Relaxed structures from a DFT study of K on In's site in InAl7N8 (Cm)

They can include metastable forms and reference structures, such as a clean host or a free molecule. Learned potentials proposed many of the starting structures, and made any amorphous part.

A periodic cell (Al28In3KN32, net moment 2 μB), relaxed in HSE06:
64
Lattice="-5.0701 6.3149 5.4776 5.0701 6.3149 -5.4776 -5.1002 6.3149 -5.4806" pbc="T T T"
Al -0.041 11.018 -8.234
N -0.733 9.455 -7.415
Al -2.609 9.467 -7.309
Al -2.509 12.613 -7.295
N -0.59 12.616 -7.279
Al -2.631 15.78 -7.286
N -2.724 6.315 -5.478
N 1.91 6.316 -5.455
Al -5.084 9.525 -5.464
In 0.001 9.471 -5.497
N 2.096 9.474 -5.468
In -5.074 12.638 -5.482
N -2.973 12.618 -5.461
Al -0.159 6.306 -5.43
N -3.161 9.462 -5.45
Al -0.028 12.62 -5.439
Al -5.126 15.826 -5.404
N -3.162 15.779 -5.447
Al -2.5 7.87 -4.522
Al 2.432 7.89 -4.502
N -5.758 10.947 -4.482
Al -2.544 11.042 -4.517
N -0.665 11.148 -4.473
Al -2.552 14.21 -4.525
N -5.753 14.299 -4.484
N -0.617 7.82 -4.426
N -5.78 17.204 -4.424
N -5.852 8.215 -4.32
Al 0.007 10.997 -2.751
N -3.181 4.709 -2.703
Al -0.005 4.748 -2.712
N 1.895 4.749 -2.692
N -3.175 7.897 -2.71
Al -0.017 7.87 -2.687
N 1.889 7.863 -2.676
Al -5.11 11.015 -2.742
N -3.209 11.001 -2.724
Al -5.112 14.24 -2.746
N -3.206 14.241 -2.725
Al -5.071 7.891 -2.64
N -0.842 12.621 -2.242
N -5.812 9.469 -1.954
N -0.717 6.3 -1.944
N -5.612 12.621 -1.861
N -0.577 3.132 -1.801
Al -2.512 3.155 -1.825
Al -2.607 6.294 -1.821
Al -2.496 9.464 -1.818
N -0.578 9.471 -1.798
Al -7.541 12.624 -1.815
Al -2.746 12.623 -1.841
K -0.01 0.168 -0.13
N -3.152 6.31 0.034
In -5.059 9.483 -0.011
N -2.972 9.465 0
Al -2.523 7.896 0.946
Al -2.537 4.734 0.953
N -5.739 7.789 0.984
Al -2.494 11.044 0.964
Al -7.615 11.062 0.952
N -5.717 11.115 1.044
Al -5.062 7.925 2.697
N -3.168 4.747 2.769
N -3.171 7.867 2.763

A periodic cell (Al28In3KN32, charge +2), relaxed in HSE06:
64
Lattice="-5.0701 6.3149 5.4776 5.0701 6.3149 -5.4776 -5.1002 6.3149 -5.4806" pbc="T T T"
Al -0.002 11.032 -8.125
N -0.744 9.469 -7.441
Al -2.626 9.475 -7.306
Al -2.527 12.63 -7.299
N -0.597 12.63 -7.3
Al -2.626 15.785 -7.306
N -2.737 6.315 -5.461
N 1.982 6.315 -5.455
Al -5.093 9.539 -5.475
N -3.169 9.464 -5.453
In -0.01 9.473 -5.496
N 2.086 9.479 -5.472
In -5.086 12.63 -5.483
N -2.985 12.63 -5.47
Al -5.093 15.721 -5.475
N -3.17 15.796 -5.453
Al -0.011 6.314 -5.442
Al -0.038 12.63 -5.439
N -0.64 7.784 -4.47
Al 2.46 7.916 -4.505
Al -2.507 7.954 -4.483
N -5.768 10.949 -4.47
Al -2.559 11.058 -4.527
N -0.68 11.155 -4.483
Al -2.559 14.202 -4.527
N -5.768 14.31 -4.47
N -5.819 8.183 -4.356
N -5.82 17.076 -4.356
Al 0.006 11.006 -2.774
N -3.179 4.723 -2.709
Al -0.021 4.765 -2.709
N 1.883 4.754 -2.698
N -3.179 7.907 -2.709
Al -0.022 7.865 -2.71
N 1.883 7.877 -2.698
Al -5.103 11.024 -2.736
N -3.202 11.017 -2.723
Al -5.103 14.236 -2.736
N -3.202 14.243 -2.723
Al -5.072 7.912 -2.647
N -0.802 12.63 -2.2
N -5.814 9.476 -1.964
N -0.72 6.315 -1.947
Al -7.531 12.63 -1.893
Al -2.697 12.63 -1.864
Al -2.506 3.151 -1.818
N -0.581 3.151 -1.812
Al -2.597 6.315 -1.811
Al -2.507 9.479 -1.818
N -0.581 9.479 -1.812
N -5.628 12.63 -1.815
N -3.166 6.314 0.029
In -5.081 9.472 -0.019
N -2.985 9.466 0.005
Al -2.544 4.741 0.945
Al -2.545 7.889 0.944
N -5.75 7.79 0.996
Al -7.576 10.991 0.995
Al -2.611 11.029 0.973
N -5.71 11.16 1.009
Al -5.063 7.939 2.705
N -3.171 4.759 2.773
N -3.17 7.871 2.773
K -5.056 6.314 5.44

A periodic cell (Al28In3KN32, charge +1, net moment 3 μB), relaxed in HSE06:
64
Lattice="-5.0701 6.3149 5.4776 5.0701 6.3149 -5.4776 -5.1002 6.3149 -5.4806" pbc="T T T"
Al 0.011 11.037 -8.13
N -0.735 9.472 -7.441
Al -2.62 9.472 -7.305
Al -2.515 12.63 -7.295
N -0.587 12.63 -7.29
Al -2.62 15.788 -7.305
N -2.783 6.315 -5.477
N 1.933 6.315 -5.454
Al -5.076 9.521 -5.471
N -3.154 9.468 -5.453
In -0.005 9.476 -5.497
N 2.091 9.479 -5.477
In -5.074 12.63 -5.484
N -2.973 12.63 -5.464
Al -5.076 15.739 -5.471
N -3.154 15.792 -5.453
Al -0.131 6.315 -5.443
Al -0.023 12.63 -5.432
Al -2.514 7.87 -4.533
Al 2.44 7.907 -4.507
N -5.754 10.944 -4.483
Al -2.545 11.049 -4.524
N -0.666 11.157 -4.478
Al -2.545 14.211 -4.524
N -5.754 14.316 -4.483
N -0.624 7.818 -4.443
N -5.836 8.189 -4.345
N -5.836 17.07 -4.345
Al 0.017 11.015 -2.763
N -3.169 4.722 -2.712
Al -0.016 4.756 -2.704
N 1.888 4.757 -2.689
Al -5.059 7.908 -2.653
N -3.169 7.908 -2.711
Al -0.016 7.873 -2.704
N 1.888 7.872 -2.689
Al -5.106 11.026 -2.742
N -3.202 11.013 -2.726
Al -5.106 14.233 -2.742
N -3.202 14.246 -2.726
N -0.822 12.63 -2.21
N -5.805 9.472 -1.964
N -0.714 6.315 -1.946
N -5.622 12.63 -1.857
Al -2.723 12.63 -1.856
N -0.575 3.144 -1.804
Al -2.501 3.155 -1.826
Al -2.595 6.315 -1.82
Al -2.501 9.475 -1.826
N -0.575 9.486 -1.804
Al -7.556 12.63 -1.811
N -3.15 6.315 0.029
In -5.075 9.469 -0.019
N -2.979 9.466 0.001
K -0.081 12.63 -0.035
Al -2.532 4.737 0.948
Al -2.533 7.893 0.948
Al -7.584 11.075 0.945
N -5.736 7.788 0.999
Al -2.63 11.038 0.971
N -5.694 11.127 1.035
Al -5.053 7.93 2.715
N -3.162 4.752 2.762
N -3.162 7.877 2.762

A periodic cell (Al28In3KN32, charge -2), relaxed in DD-RSH-CAM:
64
Lattice="-5.0701 6.3149 5.4776 5.0701 6.3149 -5.4776 -5.1002 6.3149 -5.4806" pbc="T T T"
Al -0.068 11.009 -8.214
N -0.746 9.435 -7.408
Al -2.631 9.459 -7.296
Al -2.51 12.631 -7.296
N -0.598 12.629 -7.29
Al -2.63 15.8 -7.295
N 1.869 6.315 -5.452
In 0.021 9.46 -5.493
N 2.103 9.487 -5.484
In -5.08 12.63 -5.489
N -2.977 12.629 -5.462
Al -0.23 6.314 -5.427
Al -5.161 9.452 -5.408
N -3.178 9.459 -5.443
Al -0.048 12.631 -5.449
Al -5.161 15.807 -5.408
N -3.178 15.801 -5.443
Al -2.493 7.894 -4.514
Al 2.542 7.886 -4.524
N -5.762 10.97 -4.481
Al -2.541 11.045 -4.523
N -0.667 11.139 -4.519
Al -2.542 14.214 -4.523
N -5.763 14.289 -4.481
N -0.623 7.843 -4.403
N -5.836 8.129 -4.376
N -5.837 17.13 -4.377
N -3.196 4.723 -2.714
Al -0.001 4.741 -2.689
N 1.895 4.754 -2.673
Al -5.139 7.935 -2.735
N -3.196 7.906 -2.714
Al -0.002 7.888 -2.689
N 1.894 7.877 -2.674
Al -5.1 11.027 -2.747
N -3.206 11.002 -2.731
Al -0.065 11.098 -2.749
Al -5.101 14.233 -2.747
N -3.206 14.258 -2.732
N -0.842 12.63 -2.173
N -0.724 6.314 -1.953
N -5.816 9.51 -1.93
N -5.62 12.63 -1.892
N -0.586 3.147 -1.806
Al -2.503 3.158 -1.828
Al -2.62 6.315 -1.832
Al -2.502 9.471 -1.828
N -0.585 9.483 -1.806
Al -7.529 12.629 -1.845
Al -2.626 12.63 -1.833
K -9.995 12.63 -0.063
N -3.161 6.314 0.024
In -5.049 9.484 -0.015
N -2.967 9.458 -0.007
N -7.603 12.63 -0.006
Al -2.535 4.732 0.953
N -5.738 7.807 0.959
Al -2.537 7.898 0.953
Al -7.564 11.051 0.963
Al -2.528 11.059 0.954
N -5.693 11.101 1.075
Al -5.135 7.847 2.729
N -3.187 4.762 2.762
N -3.187 7.867 2.762

A periodic cell (Al28In3KN32, charge -1, net moment 1 μB), relaxed in DD-RSH-CAM:
64
Lattice="-5.0701 6.3149 5.4776 5.0701 6.3149 -5.4776 -5.1002 6.3149 -5.4806" pbc="T T T"
Al -0.054 11.028 -8.218
N -0.736 9.454 -7.404
Al -2.616 9.475 -7.284
Al -2.506 12.63 -7.29
N -0.594 12.63 -7.274
Al -2.617 15.784 -7.284
N -2.611 6.315 -5.476
In 0.019 9.462 -5.487
N 2.106 9.483 -5.469
In -5.077 12.63 -5.482
N -2.973 12.629 -5.454
Al -0.235 6.315 -5.413
N 1.89 6.315 -5.449
Al -5.142 9.449 -5.393
N -3.168 9.466 -5.436
Al -0.035 12.63 -5.445
Al -5.142 15.81 -5.393
N -3.168 15.793 -5.436
Al -2.512 7.886 -4.508
Al 2.563 7.886 -4.512
N -5.755 10.965 -4.474
Al -2.55 11.043 -4.523
N -0.67 11.153 -4.484
Al -2.55 14.216 -4.523
N -5.755 14.294 -4.474
N -0.631 7.842 -4.401
N -5.803 8.093 -4.394
N -5.803 17.166 -4.394
Al -0.008 11.006 -2.768
N -3.187 4.72 -2.702
Al 0.001 4.753 -2.686
N 1.899 4.755 -2.677
Al -5.124 7.916 -2.74
N -3.187 7.909 -2.702
Al 0.001 7.877 -2.686
N 1.899 7.874 -2.677
Al -5.11 11.014 -2.74
N -3.207 11.008 -2.723
Al -5.11 14.245 -2.74
N -3.207 14.252 -2.723
N -0.865 12.629 -2.26
N -0.722 6.315 -1.942
N -5.807 9.49 -1.927
N -5.609 12.63 -1.873
N -0.581 3.146 -1.795
Al -2.505 3.165 -1.816
Al -2.616 6.315 -1.824
Al -2.506 9.464 -1.816
N -0.582 9.483 -1.795
Al -7.519 12.63 -1.828
Al -2.755 12.63 -1.824
N -3.155 6.315 0.038
In -5.051 9.482 -0.009
N -2.964 9.461 0.008
Al -2.524 4.732 0.955
N -5.739 7.791 0.994
Al -2.523 7.897 0.955
Al -7.582 11.058 0.97
Al -2.507 11.058 0.965
N -5.701 11.102 1.076
Al -5.078 7.939 2.709
N -3.176 4.757 2.774
N -3.176 7.873 2.774
K -4.975 6.315 5.267

A periodic cell (Al28In3KN32, net moment 2 μB), relaxed in DD-RSH-CAM:
64
Lattice="-5.0701 6.3149 5.4776 5.0701 6.3149 -5.4776 -5.1002 6.3149 -5.4806" pbc="T T T"
Al -0.041 11.016 -8.227
N -0.737 9.453 -7.421
Al -2.611 9.465 -7.31
Al -2.51 12.616 -7.294
N -0.591 12.623 -7.282
Al -2.624 15.779 -7.286
N -2.742 6.312 -5.477
N 1.92 6.315 -5.455
Al -5.087 9.528 -5.46
In -0.007 9.474 -5.499
N 2.091 9.474 -5.468
In -5.077 12.644 -5.482
N -2.974 12.622 -5.461
Al -0.144 6.307 -5.43
N -3.164 9.462 -5.449
Al -0.029 12.623 -5.439
Al -5.124 15.815 -5.408
N -3.158 15.781 -5.446
Al -2.499 7.864 -4.528
Al 2.434 7.893 -4.504
N -5.756 10.951 -4.481
Al -2.543 11.045 -4.523
N -0.667 11.154 -4.474
Al -2.551 14.211 -4.526
N -5.756 14.304 -4.475
N -0.617 7.818 -4.43
N -5.782 17.188 -4.419
N -5.849 8.211 -4.324
Al 0.009 10.998 -2.757
N -3.182 4.711 -2.704
N 1.895 4.748 -2.69
Al -0.006 4.754 -2.712
N -3.175 7.898 -2.712
Al -0.016 7.871 -2.692
N 1.889 7.866 -2.681
Al -5.11 11.016 -2.74
N -3.207 11.003 -2.728
Al -5.111 14.235 -2.741
N -3.204 14.237 -2.723
Al -5.07 7.896 -2.645
N -0.835 12.617 -2.238
N -0.717 6.305 -1.945
N -5.804 9.469 -1.95
N -5.618 12.619 -1.857
N -0.58 3.135 -1.8
Al -2.515 3.156 -1.824
Al -2.605 6.296 -1.824
Al -2.494 9.465 -1.82
N -0.579 9.472 -1.804
Al -7.545 12.62 -1.81
Al -2.733 12.62 -1.846
K -0.028 0.156 -0.12
N -3.152 6.311 0.032
In -5.059 9.487 -0.006
N -2.968 9.46 -0.002
Al -2.533 4.733 0.95
N -5.739 7.789 0.988
Al -2.524 7.896 0.95
Al -2.498 11.035 0.966
Al -7.611 11.066 0.952
N -5.716 11.123 1.046
Al -5.065 7.923 2.699
N -3.165 4.743 2.766
N -3.173 7.865 2.766

A periodic cell (Al28In3KN32, charge +2, net moment 2 μB), relaxed in DD-RSH-CAM:
64
Lattice="-5.0701 6.3149 5.4776 5.0701 6.3149 -5.4776 -5.1002 6.3149 -5.4806" pbc="T T T"
Al -0.002 11.036 -8.124
N -0.742 9.474 -7.443
Al -2.622 9.476 -7.308
Al -2.525 12.63 -7.299
N -0.595 12.63 -7.293
Al -2.622 15.783 -7.308
N -2.75 6.315 -5.465
N 1.965 6.315 -5.454
Al -5.09 9.535 -5.475
N -3.164 9.468 -5.452
In -0.012 9.474 -5.497
N 2.087 9.473 -5.47
In -5.087 12.63 -5.484
N -2.982 12.63 -5.471
Al -5.09 15.724 -5.475
N -3.164 15.792 -5.452
Al -0.026 6.315 -5.445
Al -0.033 12.63 -5.43
N -0.645 7.784 -4.468
Al 2.458 7.911 -4.506
Al -2.508 7.954 -4.482
N -5.764 10.943 -4.474
Al -2.551 11.062 -4.524
N -0.674 11.155 -4.476
Al -2.551 14.197 -4.524
N -5.764 14.316 -4.474
N -5.82 8.178 -4.357
N -5.82 17.081 -4.357
Al 0.008 11.007 -2.769
N -3.178 4.718 -2.708
Al -0.022 4.767 -2.712
N 1.882 4.754 -2.7
N -3.178 7.912 -2.708
Al -0.022 7.863 -2.712
N 1.882 7.876 -2.7
Al -5.106 11.018 -2.739
N -3.205 11.021 -2.723
Al -5.106 14.242 -2.739
N -3.205 14.239 -2.723
Al -5.072 7.909 -2.646
N -0.805 12.63 -2.191
N -0.721 6.315 -1.95
N -5.812 9.471 -1.965
Al -7.535 12.63 -1.899
Al -2.703 12.63 -1.859
Al -2.507 3.145 -1.815
N -0.582 3.152 -1.813
Al -2.597 6.315 -1.816
Al -2.506 9.485 -1.815
N -0.582 9.477 -1.812
N -5.635 12.63 -1.825
N -3.157 6.315 0.028
In -5.083 9.471 -0.019
N -2.984 9.472 0.007
Al -2.539 4.735 0.94
Al -2.539 7.895 0.94
N -5.744 7.789 1.002
Al -7.578 10.991 0.996
Al -2.612 11.034 0.972
N -5.715 11.161 1.01
Al -5.062 7.937 2.709
N -3.169 4.756 2.768
N -3.169 7.874 2.768
K -5.061 6.315 5.442

A periodic cell (Al28In3KN32, charge +1, net moment 3 μB), relaxed in DD-RSH-CAM:
64
Lattice="-5.0701 6.3149 5.4776 5.0701 6.3149 -5.4776 -5.1002 6.3149 -5.4806" pbc="T T T"
Al 0.01 11.035 -8.127
N -0.733 9.473 -7.443
Al -2.617 9.473 -7.307
Al -2.515 12.63 -7.295
N -0.587 12.63 -7.289
Al -2.617 15.787 -7.307
N -2.78 6.315 -5.477
N 1.935 6.315 -5.454
Al -5.075 9.524 -5.472
N -3.152 9.469 -5.454
In -0.009 9.476 -5.496
N 2.091 9.478 -5.477
In -5.078 12.63 -5.482
N -2.973 12.63 -5.466
Al -5.074 15.735 -5.472
N -3.152 15.791 -5.454
Al -0.135 6.315 -5.442
Al -0.023 12.63 -5.428
Al -2.513 7.867 -4.533
Al 2.437 7.908 -4.508
N -5.753 10.94 -4.483
Al -2.542 11.051 -4.524
N -0.665 11.158 -4.476
Al -2.542 14.209 -4.524
N -5.753 14.319 -4.483
N -0.625 7.815 -4.442
N -5.836 8.189 -4.345
N -5.836 17.07 -4.345
Al 0.018 11.013 -2.764
N -3.17 4.722 -2.711
Al -0.017 4.759 -2.707
N 1.887 4.757 -2.691
N -3.17 7.907 -2.711
Al -0.017 7.871 -2.707
N 1.887 7.872 -2.691
Al -5.107 11.025 -2.743
N -3.203 11.015 -2.727
Al -5.107 14.234 -2.743
N -3.203 14.244 -2.727
Al -5.06 7.909 -2.65
N -0.82 12.63 -2.206
N -5.803 9.472 -1.966
N -0.714 6.315 -1.947
N -5.623 12.63 -1.859
Al -2.725 12.63 -1.856
N -0.576 3.145 -1.805
Al -2.502 3.154 -1.825
Al -2.594 6.315 -1.82
Al -2.502 9.476 -1.825
N -0.576 9.485 -1.805
Al -7.557 12.63 -1.809
N -3.148 6.315 0.031
In -5.079 9.469 -0.019
N -2.979 9.467 0.001
K -0.085 12.63 -0.031
Al -2.53 4.735 0.947
Al -2.53 7.895 0.947
Al -7.583 11.078 0.945
N -5.735 7.786 1.002
Al -2.633 11.037 0.97
N -5.696 11.13 1.036
Al -5.052 7.932 2.713
N -3.162 4.751 2.761
N -3.162 7.879 2.761
